Relaxed point defects in MgZn2O3 (P61)

Each is one defect in a periodic cell, named by the atoms that it adds and removes. Nearby atoms may have rearranged, and its site needn't be the most stable one. Unless it was free, the lattice is the bulk crystal's, which may come from another functional.

One O vacancy (Mg18O53Zn36, charge +2), relaxed in r2SCAN:
107
Lattice="8.4288 4.8664 0 0 9.7328 0 0 0 15.5437" pbc="T T T"
O 4.684 4.894 1.936
O 4.69 8.091 1.939
O 1.885 9.726 1.934
O 7.507 9.729 1.935
O 1.873 3.263 1.954
O 1.885 6.487 1.982
O 4.707 11.363 2
O 7.514 13.008 1.961
Mg 6.601 11.368 2.547
Zn 3.745 3.266 2.579
Zn 0.951 4.876 2.614
Mg 3.748 6.496 2.579
Zn 0.966 8.109 2.598
Zn 3.754 9.724 2.578
Mg 1.287 1.622 2.694
Zn 6.367 8.448 2.729
Zn 6.354 4.545 2.753
O 3.735 6.503 4.538
O 6.554 11.368 4.511
O 0.906 1.63 4.553
O 3.739 3.257 4.553
O 0.935 4.877 4.587
O 6.557 4.895 4.599
O 0.934 8.123 4.568
O 6.559 8.109 4.578
O 3.743 9.747 4.557
Zn 1.872 3.259 5.246
Zn 4.631 4.895 5.244
Mg 1.874 6.508 5.181
Mg 7.496 6.508 5.234
Zn 4.646 8.105 5.243
Zn 1.865 9.731 5.24
Zn 7.496 9.777 5.239
Mg 4.691 11.374 5.166
Zn 7.51 12.953 5.244
O 1.852 6.479 7.134
O 4.663 11.343 7.12
O 1.85 3.24 7.201
O 4.682 4.855 7.189
O 7.472 6.475 7.174
O 4.67 8.117 7.196
O 1.866 9.734 7.19
O 7.484 9.719 7.185
O 7.472 12.987 7.197
Zn 0.908 1.608 7.83
Zn 3.744 3.22 7.802
Mg 0.925 4.878 7.785
Mg 6.542 4.875 7.818
Zn 3.714 6.473 7.784
Zn 0.937 8.096 7.807
Zn 6.553 8.096 7.83
Mg 3.737 9.749 7.784
Zn 6.521 11.341 7.781
O 0.94 4.849 9.737
O 3.75 9.722 9.738
O 0.931 1.616 9.808
O 3.735 3.231 9.778
O 6.56 4.854 9.782
O 3.744 6.485 9.753
O 0.924 8.099 9.781
O 6.547 8.099 9.819
O 6.553 11.354 9.75
Mg 4.655 8.104 10.35
Mg 1.865 3.246 10.357
Zn 4.672 4.864 10.358
Zn 1.873 6.464 10.358
Zn 7.491 6.467 10.407
Zn 1.889 9.714 10.363
Zn 7.507 9.749 10.358
Zn 4.686 11.333 10.366
Mg 7.483 12.958 10.356
O 1.896 3.245 12.326
O 1.876 6.483 12.341
O 4.677 8.104 12.315
O 7.516 12.951 12.324
O 4.664 4.85 12.356
O 1.883 9.701 12.363
O 7.502 9.739 12.355
O 4.689 11.355 12.355
O 7.497 6.485 12.452
Zn 1.008 1.619 12.883
Mg 3.747 3.228 12.938
Zn 6.535 4.796 12.868
Zn 0.956 4.862 12.934
Zn 3.741 6.493 12.934
Mg 0.942 8.084 12.93
Mg 6.529 8.147 12.866
Zn 3.767 9.726 12.938
Zn 6.559 11.356 12.957
O 3.768 3.256 14.913
O 0.939 4.872 14.929
O 6.555 4.852 14.92
O 3.759 6.48 14.939
O 0.958 8.119 14.901
O 6.569 8.131 14.872
O 3.761 9.741 14.938
O 0.981 1.613 14.955
Zn 7.514 6.484 14.969
O 6.575 11.348 14.968
Zn 1.902 3.277 15.495
Mg 4.693 4.866 15.499
Zn 1.874 6.495 15.522
Zn 4.695 8.112 15.47
Mg 1.9 9.707 15.505
Mg 7.514 9.72 15.498
Zn 4.686 11.367 15.524
Zn 7.531 12.978 15.491

One Mg vacancy (Mg17O54Zn36, charge -2), relaxed in r2SCAN:
107
Lattice="8.4288 4.8664 0 0 9.7328 0 0 0 15.5437" pbc="T T T"
Mg 4.697 4.857 0.013
Zn 1.882 6.537 0.01
Zn 4.666 8.139 -0.001
Zn 4.643 11.351 0.011
O 1.884 3.25 2.001
O 4.684 4.884 1.984
O 1.9 6.462 2.022
O 7.493 6.484 2.014
O 4.701 8.096 2.007
O 7.494 9.743 1.967
O 4.71 11.372 2.023
O 7.476 12.971 2.003
Mg 0.947 1.627 2.545
Zn 0.936 8.099 2.534
O 1.88 9.725 2.457
Zn 3.748 3.255 2.578
Zn 0.933 4.855 2.58
Zn 6.56 4.859 2.588
Mg 3.761 6.498 2.585
Zn 6.568 8.119 2.574
Zn 3.759 9.731 2.555
Mg 6.574 11.354 2.572
O 6.543 11.358 4.547
O 0.888 1.689 4.558
O 3.748 3.25 4.58
O 0.934 4.883 4.588
O 6.549 4.884 4.595
O 3.733 6.492 4.558
O 0.901 8.055 4.608
O 6.559 8.114 4.577
O 3.81 9.749 4.635
Zn 1.857 9.741 4.952
Zn 1.867 3.246 5.17
Zn 4.667 4.878 5.169
Mg 1.876 6.492 5.167
Mg 7.487 6.505 5.163
Zn 4.687 8.103 5.175
Zn 7.479 9.744 5.166
Mg 4.695 11.378 5.166
Zn 7.481 12.971 5.173
O 1.862 6.462 7.135
O 7.46 6.475 7.129
O 1.866 9.733 7.061
O 4.675 11.353 7.133
O 1.861 3.259 7.17
O 4.681 4.857 7.159
O 4.674 8.099 7.177
O 7.492 9.725 7.159
O 7.462 12.978 7.174
Zn 0.922 1.594 7.703
Zn 0.946 8.123 7.704
Mg 3.718 9.736 7.692
Zn 3.743 3.232 7.774
Mg 0.922 4.872 7.769
Mg 6.541 4.87 7.76
Zn 3.725 6.47 7.767
Zn 6.557 8.101 7.78
Zn 6.536 11.336 7.772
O 0.937 1.626 9.693
O 6.555 4.848 9.719
O 0.93 4.851 9.728
O 3.748 6.486 9.746
O 0.926 8.11 9.701
O 3.746 9.719 9.667
O 3.732 3.24 9.756
O 6.547 8.112 9.762
O 6.563 11.349 9.75
Mg 4.665 8.118 10.349
Zn 1.879 9.737 10.342
Mg 7.494 12.972 10.349
Mg 1.854 3.233 10.357
Zn 4.688 4.865 10.388
Zn 1.862 6.485 10.359
Zn 7.504 6.469 10.362
Zn 7.498 9.734 10.416
Zn 4.677 11.324 10.363
O 1.893 3.244 12.306
O 1.875 6.496 12.323
O 7.498 6.491 12.323
O 4.697 8.098 12.299
O 1.88 9.724 12.295
O 4.689 11.358 12.324
O 7.517 12.973 12.301
O 4.683 4.85 12.361
O 7.494 9.722 12.388
Zn 0.972 1.594 13.035
Mg 3.741 3.223 12.961
Zn 0.97 4.859 13.005
Zn 6.589 4.858 12.96
Zn 3.747 6.503 12.978
Mg 0.955 8.129 12.997
Mg 6.547 8.09 12.981
Zn 3.727 9.719 13.025
Zn 6.557 11.378 13.013
O 0.876 1.735 14.925
O 3.772 3.275 14.919
O 6.537 4.866 14.935
O 0.882 7.98 14.88
O 6.564 8.111 14.936
O 3.888 9.741 14.91
O 0.955 4.865 14.969
O 3.776 6.463 14.956
O 6.56 11.363 14.982
Zn 1.897 3.209 15.538
Zn 7.516 6.474 15.541
Mg 7.504 9.726 15.528
Zn 7.56 13.012 15.539

One Mg vacancy (Mg17O54Zn36, charge -1, atomic moments summing to 0.9 μB), relaxed in r2SCAN:
107
Lattice="8.4288 4.8664 0 0 9.7328 0 0 0 15.5437" pbc="T T T"
Zn 1.904 3.222 0
Mg 4.694 4.862 0.007
Zn 1.892 6.519 0.018
Zn 7.5 6.482 0.007
Zn 4.685 8.126 -0.002
Zn 4.641 11.357 0.023
Zn 7.515 13.01 0.009
O 1.882 3.251 1.984
O 4.685 4.884 1.973
O 1.898 6.468 2.005
O 7.499 6.487 2.002
O 4.702 8.098 1.988
O 7.497 9.748 1.952
O 4.711 11.369 2.007
O 7.479 12.969 1.99
O 1.884 9.728 2.371
Mg 0.951 1.626 2.565
Zn 3.749 3.258 2.588
Zn 0.933 4.857 2.595
Zn 6.559 4.863 2.601
Mg 3.763 6.5 2.592
Zn 0.939 8.109 2.562
Zn 6.57 8.123 2.581
Zn 3.757 9.727 2.575
Mg 6.576 11.353 2.589
O 0.893 1.685 4.561
O 3.748 3.248 4.577
O 0.937 4.884 4.588
O 6.554 4.883 4.596
O 3.732 6.494 4.558
O 0.908 8.066 4.605
O 6.559 8.113 4.572
O 3.804 9.749 4.628
O 6.543 11.362 4.553
Zn 1.858 9.748 4.998
Zn 1.869 3.246 5.187
Zn 4.668 4.879 5.176
Mg 1.877 6.495 5.182
Mg 7.488 6.506 5.175
Zn 4.686 8.103 5.188
Zn 7.478 9.744 5.174
Mg 4.694 11.377 5.18
Zn 7.485 12.973 5.193
O 1.859 6.465 7.147
O 7.462 6.476 7.14
O 1.865 9.729 7.084
O 4.673 11.35 7.145
O 1.86 3.256 7.182
O 4.681 4.856 7.163
O 4.673 8.101 7.185
O 7.491 9.723 7.163
O 7.466 12.977 7.189
Zn 0.92 1.594 7.718
Zn 0.945 8.119 7.732
Mg 3.719 9.736 7.71
Zn 3.744 3.232 7.779
Mg 0.92 4.871 7.774
Mg 6.541 4.871 7.765
Zn 3.725 6.469 7.767
Zn 6.557 8.101 7.785
Zn 6.536 11.334 7.775
O 0.938 1.622 9.713
O 6.557 4.849 9.727
O 0.932 4.851 9.738
O 0.925 8.11 9.733
O 3.743 9.719 9.686
O 3.733 3.239 9.767
O 3.749 6.484 9.751
O 6.548 8.109 9.774
O 6.56 11.348 9.761
Mg 1.856 3.232 10.348
Mg 4.665 8.114 10.339
Zn 1.879 9.737 10.346
Mg 7.487 12.972 10.346
Zn 4.69 4.864 10.373
Zn 1.867 6.481 10.351
Zn 7.502 6.468 10.357
Zn 7.498 9.732 10.401
Zn 4.675 11.326 10.354
O 1.893 3.237 12.308
O 1.879 6.495 12.33
O 7.502 6.486 12.33
O 4.7 8.099 12.298
O 1.878 9.726 12.319
O 4.685 11.356 12.33
O 7.512 12.969 12.309
O 4.686 4.849 12.36
O 7.494 9.722 12.387
Mg 3.744 3.228 12.947
Zn 6.583 4.858 12.947
Zn 0.965 1.605 13.006
Zn 0.969 4.857 12.957
Zn 3.756 6.499 12.952
Mg 0.948 8.12 12.956
Mg 6.552 8.089 12.958
Zn 3.737 9.72 12.972
Zn 6.553 11.371 12.975
O 0.865 1.761 14.911
O 3.77 3.268 14.913
O 0.964 4.872 14.944
O 6.543 4.867 14.933
O 3.766 6.474 14.945
O 0.85 7.951 14.877
O 6.565 8.112 14.92
O 3.918 9.74 14.878
O 6.552 11.365 14.966
Mg 7.506 9.722 15.525

One Zn vacancy (Mg18O54Zn35, charge -2), relaxed in r2SCAN:
107
Lattice="8.4288 4.8664 0 0 9.7328 0 0 0 15.5437" pbc="T T T"
Mg 4.722 4.882 0.003
Zn 1.877 6.504 0.005
Mg 1.856 9.738 0
Mg 7.509 9.69 0.001
O 1.868 3.269 1.997
O 4.665 4.886 1.978
O 1.883 6.502 2.013
O 4.656 8.117 2.006
O 1.863 9.745 1.976
O 7.492 9.759 1.977
O 4.686 11.366 2.005
O 7.493 12.964 2.002
Mg 0.955 1.639 2.566
Zn 3.737 3.266 2.576
Zn 6.537 4.845 2.572
Zn 0.923 4.873 2.591
Mg 3.757 6.498 2.585
O 7.484 6.49 2.641
Zn 0.929 8.137 2.582
Zn 6.539 8.139 2.556
Zn 3.729 9.742 2.582
Mg 6.558 11.359 2.57
O 6.531 11.366 4.542
O 1.018 1.644 4.573
O 3.744 3.246 4.573
O 6.511 4.801 4.645
O 0.938 4.897 4.595
O 3.719 6.495 4.557
O 0.94 8.11 4.58
O 6.496 8.196 4.617
O 3.741 9.753 4.586
Mg 7.487 6.506 4.864
Zn 1.879 3.262 5.188
Zn 4.652 4.874 5.179
Mg 1.872 6.507 5.172
Zn 4.653 8.113 5.188
Zn 1.86 9.747 5.175
Zn 7.476 9.762 5.171
Mg 4.679 11.37 5.159
Zn 7.495 12.954 5.181
O 7.475 6.479 6.976
O 1.854 6.477 7.135
O 4.664 11.341 7.129
O 1.863 3.266 7.184
O 4.663 4.856 7.172
O 4.646 8.117 7.186
O 1.872 9.723 7.168
O 7.497 9.74 7.165
O 7.484 12.962 7.181
Zn 0.873 1.62 7.687
Mg 6.558 4.892 7.672
Zn 6.569 8.071 7.686
Zn 3.744 3.227 7.788
Mg 0.924 4.879 7.766
Zn 3.721 6.473 7.768
Zn 0.937 8.103 7.779
Mg 3.73 9.745 7.77
Zn 6.528 11.338 7.772
O 0.934 1.622 9.683
O 0.948 4.85 9.723
O 6.567 4.857 9.656
O 3.749 6.486 9.747
O 6.55 8.095 9.691
O 3.757 9.723 9.729
O 3.743 3.225 9.769
O 0.926 8.101 9.76
O 6.551 11.35 9.751
Mg 1.859 3.224 10.348
Zn 7.496 6.469 10.346
Mg 4.689 8.104 10.341
Mg 7.472 12.982 10.344
Zn 4.713 4.863 10.361
Zn 1.877 6.47 10.38
Zn 1.875 9.748 10.363
Zn 7.497 9.713 10.358
Zn 4.687 11.331 10.414
O 1.896 3.232 12.298
O 4.686 4.846 12.327
O 1.88 6.486 12.35
O 7.499 6.478 12.295
O 4.708 8.099 12.295
O 1.874 9.71 12.33
O 7.493 9.705 12.327
O 7.508 12.957 12.296
O 4.689 11.342 12.383
Mg 0.928 8.102 12.95
Zn 0.91 1.624 13.045
Mg 3.745 3.235 12.979
Zn 0.948 4.834 12.952
Zn 6.594 4.871 13.033
Zn 3.777 6.489 12.964
Mg 6.569 8.067 13.005
Zn 3.752 9.693 13.002
Zn 6.584 11.349 13.011
O 1.099 1.624 14.929
O 3.768 3.279 14.937
O 6.494 4.748 14.913
O 0.947 4.892 14.932
O 3.747 6.482 14.948
O 0.962 8.112 14.911
O 6.495 8.256 14.88
O 3.729 9.725 14.97
O 6.588 11.341 14.985
Zn 1.87 3.239 15.528
Zn 4.752 8.104 15.538
Zn 4.681 11.362 15.527
Zn 7.51 13.025 15.537

One Zn vacancy (Mg18O54Zn35, charge -1, atomic moments summing to 0.9 μB), relaxed in r2SCAN:
107
Lattice="8.4288 4.8664 0 0 9.7328 0 0 0 15.5437" pbc="T T T"
Mg 4.69 4.899 0.019
Zn 1.872 6.505 0.015
Mg 1.87 9.724 0.003
Mg 7.523 9.693 0.014
O 1.869 3.264 1.98
O 4.67 4.891 1.975
O 1.881 6.503 2.01
O 4.657 8.122 1.989
O 1.86 9.753 1.966
O 7.492 9.757 1.974
O 4.689 11.369 1.983
O 7.485 12.966 1.977
Mg 0.962 1.641 2.605
Zn 3.74 3.267 2.586
Zn 6.536 4.842 2.609
Zn 0.926 4.871 2.612
Mg 3.756 6.505 2.6
O 7.488 6.487 2.598
Zn 0.925 8.142 2.591
Zn 6.538 8.138 2.579
Zn 3.73 9.747 2.591
Mg 6.558 11.358 2.585
O 6.533 11.37 4.548
O 1.015 1.646 4.593
O 3.742 3.246 4.571
O 0.939 4.892 4.603
O 3.718 6.498 4.564
O 0.932 8.111 4.577
O 6.497 8.191 4.617
O 3.741 9.753 4.584
O 6.513 4.805 4.65
Mg 7.489 6.508 4.898
Zn 1.882 3.262 5.219
Zn 4.648 4.875 5.19
Mg 1.869 6.51 5.182
Zn 4.653 8.114 5.209
Zn 1.86 9.742 5.189
Zn 7.475 9.762 5.183
Mg 4.679 11.371 5.17
Zn 7.492 12.956 5.21
O 7.474 6.479 6.994
O 1.852 6.478 7.143
O 4.663 11.344 7.137
O 1.865 3.265 7.208
O 4.664 4.857 7.18
O 4.647 8.118 7.201
O 1.87 9.723 7.177
O 7.496 9.738 7.174
O 7.481 12.966 7.202
Zn 0.874 1.619 7.696
Mg 6.555 4.894 7.689
Zn 6.568 8.073 7.694
Zn 3.749 3.229 7.798
Mg 0.922 4.881 7.774
Zn 3.719 6.474 7.771
Zn 0.937 8.102 7.786
Mg 3.729 9.748 7.775
Zn 6.527 11.335 7.775
O 0.938 1.62 9.7
O 0.945 4.849 9.734
O 6.564 4.857 9.677
O 6.552 8.093 9.708
O 3.753 9.721 9.735
O 3.745 3.229 9.785
O 3.749 6.483 9.754
O 0.926 8.099 9.772
O 6.556 11.346 9.76
Mg 1.861 3.227 10.342
Zn 7.5 6.468 10.325
Mg 4.686 8.103 10.33
Mg 7.475 12.977 10.335
Zn 4.707 4.865 10.355
Zn 1.877 6.467 10.366
Zn 1.875 9.741 10.354
Zn 7.498 9.712 10.352
Zn 4.689 11.328 10.389
O 1.892 3.23 12.303
O 4.693 4.85 12.34
O 1.877 6.482 12.347
O 7.508 6.47 12.304
O 4.705 8.094 12.291
O 1.867 9.713 12.332
O 7.497 9.7 12.336
O 7.508 12.965 12.3
O 4.691 11.345 12.37
Zn 0.952 4.841 12.943
Zn 3.763 6.492 12.948
Mg 0.934 8.097 12.935
Zn 0.928 1.627 13.002
Mg 3.747 3.232 12.951
Zn 6.59 4.871 12.961
Mg 6.561 8.071 12.964
Zn 3.752 9.698 12.952
Zn 6.583 11.345 12.961
O 1.147 1.634 14.893
O 3.781 3.276 14.921
O 6.48 4.711 14.866
O 0.952 4.882 14.93
O 3.743 6.492 14.938
O 0.947 8.117 14.905
O 6.481 8.252 14.869
O 3.733 9.733 14.934
O 6.585 11.339 14.954
Zn 1.888 3.255 15.537
Zn 4.718 8.12 15.537
Zn 4.681 11.354 15.523
Zn 7.515 12.992 15.539

One interstitial O atom (Mg18O55Zn36, charge -2), relaxed in r2SCAN:
109
Lattice="8.4288 4.8664 0 0 9.7328 0 0 0 15.5437" pbc="T T T"
Mg 4.747 4.829 0.01
Zn 1.91 6.496 0.034
Zn 4.759 8.169 0.001
Zn 1.924 3.191 0.075
Mg 1.903 9.774 0.076
Zn 4.501 11.372 0.24
O 6.339 11.386 0.396
O 4.711 4.883 1.984
O 7.507 6.508 1.998
O 4.704 8.129 2.003
O 7.583 9.7 2.028
O 1.88 9.773 2.037
O 1.893 3.222 2.066
O 1.948 6.491 2.064
O 7.567 13.045 2.092
O 4.53 11.358 2.332
Mg 6.536 11.368 2.383
Mg 0.938 1.632 2.62
Zn 0.975 4.867 2.608
Zn 6.589 4.87 2.6
Mg 3.813 6.502 2.588
Zn 0.976 8.117 2.593
Zn 6.592 8.158 2.575
Zn 3.732 3.337 2.692
Zn 3.706 9.664 2.71
O 6.539 11.373 4.473
O 0.907 1.638 4.58
O 0.951 4.889 4.629
O 6.544 4.91 4.619
O 3.751 6.509 4.554
O 0.95 8.119 4.612
O 6.541 8.117 4.589
O 3.717 3.304 4.677
O 3.714 9.71 4.699
Zn 7.467 9.781 5.105
Mg 4.674 11.377 5.068
Zn 7.475 12.963 5.105
Zn 1.842 3.242 5.227
Zn 4.673 4.91 5.224
Mg 1.894 6.51 5.157
Mg 7.487 6.521 5.174
Zn 4.686 8.1 5.232
Zn 1.825 9.758 5.227
O 1.858 6.476 7.117
O 7.466 6.483 7.127
O 7.467 9.73 7.123
O 4.631 11.345 7.083
O 7.455 12.989 7.133
O 1.829 3.234 7.209
O 4.643 4.872 7.2
O 4.634 8.113 7.212
O 1.835 9.749 7.203
Mg 0.908 4.88 7.721
Mg 6.52 4.884 7.717
Zn 0.92 8.091 7.733
Zn 6.494 11.351 7.691
Zn 0.88 1.618 7.831
Zn 3.724 3.22 7.781
Zn 3.694 6.482 7.828
Zn 6.535 8.1 7.752
Mg 3.706 9.753 7.765
O 0.925 4.858 9.668
O 6.499 4.884 9.662
O 0.908 8.097 9.701
O 6.476 8.062 9.711
O 3.695 9.722 9.742
O 6.495 11.359 9.674
O 0.902 1.618 9.809
O 3.681 3.245 9.777
O 3.711 6.491 9.79
Zn 7.463 9.707 10.229
Mg 7.446 12.998 10.219
Mg 1.802 3.268 10.416
Zn 4.662 4.866 10.4
Zn 1.818 6.472 10.394
Zn 7.436 6.464 10.398
Mg 4.631 8.115 10.385
Zn 1.819 9.693 10.45
Zn 4.636 11.345 10.361
O 7.421 9.575 12.131
O 7.427 13.091 12.109
O 1.876 6.481 12.336
O 1.819 3.26 12.377
O 4.628 4.843 12.381
O 7.451 6.481 12.367
O 4.654 8.104 12.35
O 1.786 9.632 12.425
O 4.65 11.339 12.352
Zn 6.565 11.339 12.755
Zn 0.914 1.604 12.98
Mg 3.686 3.224 12.988
Zn 6.535 4.832 12.954
Zn 3.702 6.491 13.005
Mg 6.523 8.095 12.951
Zn 3.68 9.702 13.001
Zn 0.767 4.964 13.085
Mg 0.716 7.915 13.111
O 7.961 11.327 14.007
O 3.772 3.248 14.946
O 6.611 4.837 14.94
O 6.627 8.209 14.914
O 0.95 1.61 14.979
O 3.842 6.491 14.995
O 3.739 9.757 14.981
O 1.094 4.793 15.091
O 1.09 8.183 15.07
Zn 7.482 6.522 15.532
Mg 7.562 9.937 15.489
Zn 7.556 12.838 15.504

One interstitial O atom (Mg18O55Zn36, charge -1, atomic moments summing to 0.9 μB), relaxed in r2SCAN:
109
Lattice="8.4288 4.8664 0 0 9.7328 0 0 0 15.5437" pbc="T T T"
Mg 4.732 4.848 0.004
Zn 1.895 6.503 0.038
Zn 7.567 12.959 0.035
Zn 1.916 3.213 0.059
Mg 1.915 9.77 0.062
Zn 4.497 11.38 0.167
O 6.369 11.402 0.334
O 1.895 3.234 2.042
O 4.706 4.888 1.975
O 1.928 6.497 2.049
O 7.512 6.505 1.995
O 4.7 8.129 1.993
O 7.574 9.702 2.024
O 1.892 9.778 2.021
O 7.568 13.063 2.085
O 4.579 11.364 2.196
Mg 6.569 11.379 2.418
Mg 0.946 1.637 2.616
Zn 0.974 4.868 2.629
Zn 6.57 4.889 2.629
Mg 3.799 6.505 2.588
Zn 0.989 8.137 2.622
Zn 6.583 8.144 2.583
Zn 3.745 3.318 2.667
Zn 3.728 9.694 2.69
O 6.542 11.377 4.474
O 0.915 1.642 4.576
O 3.735 3.275 4.645
O 0.954 4.885 4.631
O 6.546 4.906 4.631
O 3.747 6.508 4.553
O 0.952 8.119 4.62
O 6.544 8.117 4.586
O 3.733 9.731 4.672
Zn 7.47 9.775 5.12
Mg 4.695 11.375 5.134
Zn 7.482 12.967 5.14
Zn 1.86 3.24 5.23
Zn 4.663 4.902 5.217
Mg 1.895 6.509 5.174
Mg 7.494 6.521 5.182
Zn 4.684 8.103 5.229
Zn 1.84 9.762 5.218
O 1.853 6.473 7.13
O 7.469 6.483 7.137
O 7.474 9.725 7.133
O 4.645 11.339 7.122
O 1.839 3.231 7.212
O 4.642 4.869 7.195
O 4.636 8.108 7.211
O 1.842 9.742 7.195
O 7.456 12.983 7.158
Mg 0.914 4.874 7.736
Mg 6.519 4.884 7.725
Zn 0.924 8.091 7.749
Zn 6.514 11.339 7.723
Zn 0.887 1.61 7.824
Zn 3.73 3.223 7.791
Zn 3.692 6.478 7.827
Zn 6.535 8.098 7.757
Mg 3.707 9.743 7.773
O 0.933 4.849 9.69
O 6.5 4.879 9.676
O 0.907 8.086 9.722
O 6.483 8.075 9.729
O 3.696 9.711 9.745
O 6.507 11.349 9.712
O 0.904 1.612 9.803
O 3.692 3.24 9.784
O 3.694 6.487 9.8
Zn 7.48 9.699 10.247
Mg 7.45 12.998 10.233
Zn 4.63 11.333 10.344
Mg 1.816 3.248 10.396
Zn 4.658 4.868 10.387
Zn 1.81 6.465 10.418
Zn 7.441 6.465 10.381
Mg 4.63 8.104 10.377
Zn 1.821 9.693 10.423
O 7.439 13.06 12.142
O 7.465 9.616 12.185
O 4.655 8.093 12.343
O 4.633 11.336 12.341
O 1.837 3.229 12.359
O 4.627 4.857 12.375
O 1.804 6.467 12.389
O 7.455 6.484 12.359
O 1.788 9.634 12.406
Zn 6.537 11.341 12.691
Zn 6.531 4.84 12.943
Mg 6.525 8.098 12.944
Zn 0.911 1.591 12.974
Mg 3.699 3.229 12.965
Zn 3.678 6.493 12.996
Zn 3.68 9.694 12.966
Zn 0.827 4.858 13.052
Mg 0.741 7.989 13.093
O 7.715 11.354 14.171
O 3.768 3.263 14.923
O 6.597 4.859 14.933
O 6.613 8.191 14.911
O 3.752 9.754 14.95
O 0.959 1.614 14.971
O 1.06 4.811 15.029
O 3.809 6.492 14.985
O 1.062 8.186 15.042
Zn 7.493 6.525 15.539
Zn 4.741 8.151 15.542
Mg 7.558 9.846 15.539

One interstitial Mg atom (Mg19O54Zn36, charge +2), relaxed in r2SCAN:
109
Lattice="8.4288 4.8664 0 0 9.7328 0 0 0 15.5437" pbc="T T T"
Mg 6.358 11.383 1.694
O 4.503 11.37 1.837
O 1.919 3.149 1.87
O 4.698 4.867 1.934
O 1.916 9.843 1.854
O 1.842 6.503 2.027
O 7.492 6.498 1.984
O 4.703 8.132 1.971
O 7.564 9.864 1.99
O 7.566 12.87 2.043
Zn 1.101 4.713 2.422
Zn 1.099 8.293 2.436
Mg 0.934 1.63 2.559
Zn 3.758 3.274 2.583
Zn 6.564 4.84 2.584
Mg 3.786 6.496 2.562
Zn 6.578 8.164 2.583
Zn 3.758 9.736 2.586
Mg 8.17 11.361 3.476
O 0.889 1.63 4.521
O 3.686 3.258 4.546
O 0.814 5.001 4.451
O 3.722 6.493 4.521
O 0.815 7.995 4.451
O 6.529 4.889 4.56
O 6.522 8.107 4.55
O 3.687 9.74 4.556
O 6.574 11.367 4.566
Mg 4.669 11.372 5.128
Zn 1.806 3.268 5.168
Zn 4.643 4.875 5.18
Mg 1.919 6.502 5.224
Mg 7.459 6.504 5.17
Zn 4.642 8.108 5.182
Zn 1.796 9.719 5.161
Zn 7.351 9.664 5.324
Zn 7.367 13.061 5.339
O 1.807 3.275 7.135
O 4.66 4.854 7.149
O 7.434 6.478 7.128
O 1.82 9.706 7.122
O 4.639 11.345 7.102
O 1.828 6.473 7.151
O 4.645 8.12 7.156
O 7.454 9.732 7.233
O 7.444 12.99 7.252
Zn 0.878 1.614 7.748
Mg 3.696 9.744 7.746
Zn 3.707 3.229 7.761
Mg 0.893 4.882 7.818
Mg 6.506 4.892 7.82
Zn 3.714 6.474 7.765
Zn 0.915 8.092 7.829
Zn 6.516 8.082 7.826
Zn 6.472 11.351 7.832
O 0.91 1.62 9.724
O 3.724 6.49 9.734
O 3.717 9.724 9.716
O 3.701 3.24 9.754
O 6.535 4.847 9.769
O 0.9 4.854 9.769
O 0.89 8.1 9.8
O 6.523 8.115 9.797
O 6.524 11.353 9.8
Mg 1.827 3.233 10.338
Mg 4.641 8.106 10.34
Zn 1.848 9.736 10.348
Zn 4.656 4.873 10.352
Zn 1.859 6.469 10.357
Zn 7.469 6.473 10.359
Zn 7.466 9.738 10.417
Zn 4.643 11.34 10.359
Mg 7.448 12.968 10.399
O 1.862 3.236 12.299
O 4.679 4.87 12.341
O 1.877 6.485 12.345
O 7.47 6.485 12.34
O 4.688 8.093 12.302
O 1.841 9.714 12.34
O 7.469 9.736 12.441
O 4.673 11.354 12.37
O 7.481 12.945 12.387
Zn 0.915 1.625 12.896
Mg 3.725 3.261 12.86
Zn 0.959 4.86 12.92
Zn 6.55 4.863 12.932
Zn 3.748 6.496 12.944
Mg 0.934 8.086 12.917
Mg 6.531 8.085 12.934
Zn 3.73 9.694 12.861
Zn 6.524 11.358 13.003
O 3.745 3.314 14.818
O 0.923 1.611 14.89
O 0.973 4.878 14.935
O 6.558 4.865 14.944
O 0.974 8.115 14.904
O 6.57 8.117 14.914
O 3.731 9.683 14.851
O 3.766 6.492 14.954
O 6.525 11.348 15.176
Zn 4.473 11.367 15.349
Zn 1.894 3.216 15.417
Mg 1.889 9.75 15.435
Mg 4.691 4.868 15.506
Zn 1.899 6.499 15.518
Zn 7.488 6.497 15.529
Zn 4.705 8.124 15.524
Mg 7.561 9.671 15.467
Zn 7.572 13.052 15.454
